Relaxed structures: P42/mnm ZnF2(110) on P-3m1 HfS2(0001)

4 cells of ZnF2(110) on 7 of HfS2(0001), with [001] along [1-100]; the film is strained by +0.4% and −4.1% in the plane and +0.7% along its normal. The learned potential PET-MAD placed the film on the substrate, for up to three pairs of terminations. DFT then relaxed up to 6 Å on each side of the interface, with the rest of the substrate held and the rest of the film rigid, and the same atoms of each slab alone.

The interface (96 F, 28 Hf, 56 S and 48 Zn atoms), relaxed in r2SCAN+rVV10:
228
Lattice="0 6.287 0 -12.7044 -3.1435 0 0 0 56" pbc="T T F"
S -10.891 -2.104 6.906
S -9.076 1.04 6.906
S -5.446 1.04 6.906
S -1.817 1.04 6.906
S -7.261 4.183 6.906
S -3.631 4.183 6.906
S -0.002 4.183 6.906
Hf -10.895 -0.014 8.341
Hf -7.265 -0.014 8.341
Hf -3.635 -0.014 8.341
Hf -9.08 3.13 8.341
Hf -5.45 3.13 8.341
Hf -1.82 3.13 8.341
Hf -0.005 6.273 8.341
S -9.078 -1.055 9.776
S -5.448 -1.055 9.776
S -10.893 2.088 9.776
S -7.263 2.088 9.776
S -3.633 2.088 9.776
S -0.003 2.088 9.776
S -1.818 5.232 9.776
S -10.889 -2.096 12.787
S -9.075 1.048 12.787
S -5.445 1.048 12.787
S -1.815 1.048 12.787
S -7.26 4.191 12.787
S -3.63 4.191 12.787
S 0 4.191 12.787
Hf -10.889 0 14.223
Hf -7.26 0 14.223
Hf -3.63 0 14.223
Hf 0 0 14.223
Hf -9.075 3.143 14.223
Hf -5.445 3.143 14.223
Hf -1.815 3.143 14.223
S -9.075 -1.048 15.659
S -5.445 -1.048 15.659
S -10.889 2.096 15.659
S -7.26 2.096 15.659
S -3.63 2.096 15.659
S 0 2.096 15.659
S -1.815 5.239 15.659
S -10.889 -2.096 18.672
S -9.075 1.048 18.672
S -5.445 1.048 18.672
S -1.815 1.048 18.672
S -7.26 4.191 18.672
S -3.63 4.191 18.672
S 0 4.191 18.672
Hf -10.889 0 20.108
Hf -7.26 0 20.108
Hf -3.63 0 20.108
Hf 0 0 20.108
Hf -9.075 3.143 20.108
Hf -5.445 3.143 20.108
Hf -1.815 3.143 20.108
S -9.075 -1.048 21.544
S -5.445 -1.048 21.544
S -10.889 2.096 21.544
S -7.26 2.096 21.544
S -3.63 2.096 21.544
S 0 2.096 21.544
S -1.815 5.239 21.544
S -10.889 -2.103 24.546
S -12.703 1.042 24.545
S -5.443 1.04 24.546
S -9.074 1.057 24.546
S -1.813 1.055 24.549
S -7.255 4.19 24.551
S -3.631 4.191 24.551
Hf -10.886 -0.004 25.974
Hf -7.263 0 25.984
Hf -3.623 -0.001 25.987
Hf -9.07 3.144 25.995
Hf -5.444 3.136 25.981
Hf -1.817 3.144 25.995
Hf 0 6.282 25.978
S -12.698 -1.05 27.437
S -9.079 -1.043 27.388
S -5.441 -1.049 27.448
S -10.892 2.092 27.443
S -7.253 2.092 27.423
S -3.64 2.093 27.42
S -1.804 5.241 27.397
F -8.809 0.558 29.858
F -2.444 0.552 29.856
F -8.803 3.667 29.858
F -2.467 3.675 29.86
F -6.575 -1.031 30.726
F -6.564 2.115 30.725
F -0.208 5.255 30.683
F -0.226 2.117 30.767
Zn -8.583 -1.031 30.95
Zn -8.578 2.113 30.989
Zn -2.232 2.114 30.985
Zn -2.223 5.257 30.955
Zn -11.781 -2.605 31.186
Zn -11.772 0.546 31.186
Zn -5.428 0.54 31.188
Zn -5.42 3.688 31.185
F -10.567 -1.032 31.251
F -4.213 -1.026 31.27
F -10.568 2.116 31.31
F -4.215 2.111 31.296
F -8.39 0.536 32.391
F -2.037 0.53 32.392
F -8.392 3.692 32.392
F -2.039 3.698 32.392
F -11.916 -2.6 33.142
F -11.914 0.541 33.142
F -5.565 0.54 33.143
F -5.562 3.689 33.141
F -9.862 -1.029 34.325
F -9.859 2.114 34.327
F -3.508 2.114 34.322
F -3.509 5.258 34.33
Zn -8.591 0.542 34.383
Zn -2.24 0.541 34.383
Zn -8.592 3.687 34.383
Zn -2.24 3.688 34.383
Zn -11.792 -1.029 34.463
F -7.369 -1.029 34.538
Zn -5.439 -1.03 34.464
Zn -11.79 2.114 34.461
F -7.368 2.115 34.529
Zn -5.438 2.115 34.461
F -1.018 2.115 34.53
F -1.015 5.258 34.537
F -11.768 -2.601 35.74
F -11.768 0.542 35.74
F -5.416 0.542 35.74
F -5.416 3.686 35.74
F -8.592 0.543 36.434
F -2.24 0.543 36.434
F -8.592 3.687 36.434
F -2.24 3.687 36.434
Zn -11.769 -2.601 37.754
F -10.526 -1.022 37.755
Zn -8.594 -1.027 37.755
F -6.659 -1.038 37.753
F -4.174 -1.022 37.755
Zn -11.769 0.543 37.754
Zn -5.417 0.543 37.754
F -10.526 2.122 37.755
Zn -8.594 2.117 37.755
F -6.659 2.106 37.753
F -4.174 2.122 37.755
Zn -2.241 2.117 37.755
F -0.307 2.106 37.753
Zn -5.417 3.686 37.754
F -0.307 5.25 37.753
Zn -2.241 5.26 37.755
F -8.592 0.542 39.074
F -2.24 0.542 39.074
F -8.592 3.686 39.074
F -2.24 3.686 39.074
F -11.768 -2.6 39.769
F -11.768 0.543 39.769
F -5.416 0.543 39.769
F -5.416 3.687 39.769
Zn -11.77 -1.027 41.089
F -9.835 -1.038 41.088
F -7.35 -1.022 41.09
Zn -5.418 -1.027 41.089
Zn -8.593 0.543 41.089
Zn -2.241 0.543 41.089
Zn -11.77 2.117 41.089
F -9.835 2.106 41.088
F -7.35 2.122 41.09
Zn -5.418 2.117 41.089
F -3.483 2.106 41.088
F -0.998 2.122 41.09
Zn -8.593 3.686 41.089
Zn -2.241 3.686 41.089
F -3.483 5.25 41.088
F -0.998 5.265 41.09
F -11.768 -2.601 42.409
F -11.768 0.542 42.409
F -5.416 0.542 42.409
F -5.416 3.686 42.409
F -8.592 0.543 43.103
F -2.24 0.543 43.103
F -8.592 3.687 43.103
F -2.24 3.687 43.103
F -10.514 -1.03 44.445
Zn -8.585 -1.029 44.367
F -6.655 -1.03 44.389
F -4.161 -1.03 44.445
F -10.514 2.113 44.445
Zn -8.585 2.115 44.367
F -6.655 2.114 44.389
F -4.161 2.113 44.445
Zn -2.233 2.115 44.367
F -0.302 2.114 44.389
Zn -2.233 5.258 44.367
F -0.302 5.257 44.389
Zn -11.767 -2.601 44.478
Zn -11.767 0.542 44.478
Zn -5.414 0.542 44.478
Zn -5.414 3.686 44.478
F -8.552 0.542 45.696
F -2.2 0.542 45.696
F -8.552 3.685 45.696
F -2.2 3.685 45.696
F -11.814 -2.6 46.478
F -11.814 0.543 46.478
F -5.462 0.543 46.478
F -5.462 3.687 46.478
Zn -8.581 0.544 47.646
Zn -2.228 0.544 47.646
Zn -8.581 3.687 47.646
Zn -2.228 3.687 47.646
F -9.779 -1.028 47.808
F -9.779 2.116 47.808
F -3.427 2.116 47.808
F -3.427 5.259 47.808
Zn -11.766 -1.03 47.946
F -7.41 -1.029 47.948
Zn -5.414 -1.03 47.946
Zn -11.766 2.113 47.946
F -7.41 2.115 47.948
Zn -5.414 2.113 47.946
F -1.057 2.115 47.948
F -1.057 5.258 47.948
F -11.734 -2.603 49.086
F -11.734 0.54 49.086
F -5.382 0.54 49.086
F -5.382 3.684 49.086

The strained slab of P42/mnm ZnF2(110) alone (96 F and 48 Zn atoms), relaxed in r2SCAN+rVV10:
144
Lattice="0 6.287 0 -12.7044 -3.1435 0 0 0 33.6" pbc="T T F"
F -8.385 0.543 7.169
F -2.034 0.543 7.168
F -8.385 3.687 7.168
F -2.035 3.686 7.167
F -10.634 -1.029 8.06
F -4.283 -1.029 8.06
F -10.635 2.115 8.06
F -4.283 2.115 8.06
Zn -8.612 -1.029 8.28
Zn -8.612 2.115 8.28
Zn -2.26 2.115 8.28
Zn -2.26 5.258 8.28
Zn -11.764 -2.6 8.571
F -6.63 -1.029 8.649
Zn -11.764 0.543 8.571
Zn -5.412 0.543 8.572
F -6.63 2.115 8.648
F -0.278 2.114 8.646
Zn -5.412 3.687 8.572
F -0.277 5.258 8.645
F -8.809 0.543 9.721
F -2.456 0.543 9.721
F -8.809 3.686 9.722
F -2.456 3.687 9.721
F -11.623 -2.601 10.512
F -11.623 0.543 10.512
F -5.271 0.543 10.513
F -5.271 3.686 10.513
F -7.331 -1.029 11.671
Zn -8.601 0.543 11.722
Zn -2.249 0.543 11.722
F -7.332 2.115 11.671
F -0.98 2.115 11.672
Zn -8.601 3.687 11.723
Zn -2.249 3.687 11.722
F -0.98 5.258 11.672
Zn -11.755 -1.029 11.832
Zn -5.402 -1.029 11.832
Zn -11.754 2.115 11.832
Zn -5.402 2.115 11.832
F -9.822 -1.029 11.883
F -9.822 2.115 11.883
F -3.469 2.115 11.884
F -3.469 5.258 11.884
F -11.775 -2.601 13.096
F -11.775 0.543 13.096
F -5.423 0.543 13.096
F -5.423 3.686 13.096
F -8.599 0.544 13.79
F -2.247 0.544 13.79
F -8.599 3.687 13.79
F -2.247 3.687 13.79
Zn -11.775 -2.601 15.111
F -10.533 -1.022 15.111
Zn -8.6 -1.027 15.111
F -6.666 -1.037 15.11
F -4.18 -1.022 15.111
Zn -11.775 0.543 15.111
Zn -5.423 0.543 15.111
F -10.533 2.122 15.111
Zn -8.6 2.117 15.111
F -6.666 2.106 15.11
F -4.18 2.122 15.111
Zn -2.248 2.117 15.111
F -0.314 2.106 15.11
Zn -5.423 3.686 15.111
F -0.314 5.25 15.11
Zn -2.248 5.26 15.111
F -8.599 0.543 16.43
F -2.246 0.543 16.43
F -8.599 3.686 16.43
F -2.246 3.686 16.43
F -11.775 -2.6 17.125
F -11.775 0.544 17.125
F -5.423 0.544 17.125
F -5.423 3.687 17.125
Zn -11.776 -1.027 18.446
F -9.842 -1.037 18.444
F -7.356 -1.022 18.446
Zn -5.424 -1.027 18.446
Zn -8.599 0.543 18.445
Zn -2.247 0.543 18.445
Zn -11.776 2.117 18.446
F -9.842 2.106 18.444
F -7.356 2.122 18.446
Zn -5.424 2.117 18.446
F -3.49 2.106 18.444
F -1.004 2.122 18.446
Zn -8.599 3.686 18.445
Zn -2.247 3.686 18.445
F -3.49 5.25 18.444
F -1.004 5.266 18.446
F -11.775 -2.601 19.765
F -11.775 0.543 19.765
F -5.423 0.543 19.765
F -5.423 3.686 19.765
F -8.599 0.544 20.46
F -2.247 0.544 20.46
F -8.599 3.687 20.46
F -2.247 3.687 20.46
Zn -8.591 -1.028 21.724
F -6.661 -1.03 21.745
Zn -8.591 2.115 21.724
F -6.661 2.114 21.745
Zn -2.239 2.115 21.724
F -0.309 2.114 21.745
Zn -2.239 5.259 21.724
F -0.309 5.258 21.745
Zn -11.773 -2.601 21.834
F -10.52 -1.03 21.802
F -4.168 -1.03 21.802
Zn -11.773 0.543 21.834
Zn -5.421 0.542 21.834
F -10.52 2.114 21.802
F -4.168 2.114 21.802
Zn -5.421 3.686 21.834
F -8.558 0.542 23.053
F -2.206 0.542 23.053
F -8.558 3.686 23.053
F -2.206 3.686 23.053
F -11.821 -2.6 23.834
F -11.821 0.543 23.834
F -5.468 0.543 23.834
F -5.468 3.687 23.834
Zn -8.587 0.544 25.002
Zn -2.235 0.544 25.002
Zn -8.587 3.688 25.002
Zn -2.235 3.688 25.002
F -9.785 -1.028 25.164
F -9.785 2.116 25.164
F -3.433 2.116 25.164
F -3.433 5.26 25.164
Zn -11.773 -1.03 25.302
F -7.416 -1.029 25.304
Zn -5.421 -1.03 25.302
Zn -11.773 2.114 25.302
F -7.416 2.115 25.304
Zn -5.421 2.114 25.302
F -1.064 2.115 25.304
F -1.064 5.258 25.304
F -11.741 -2.603 26.442
F -11.741 0.541 26.442
F -5.388 0.541 26.442
F -5.388 3.684 26.442
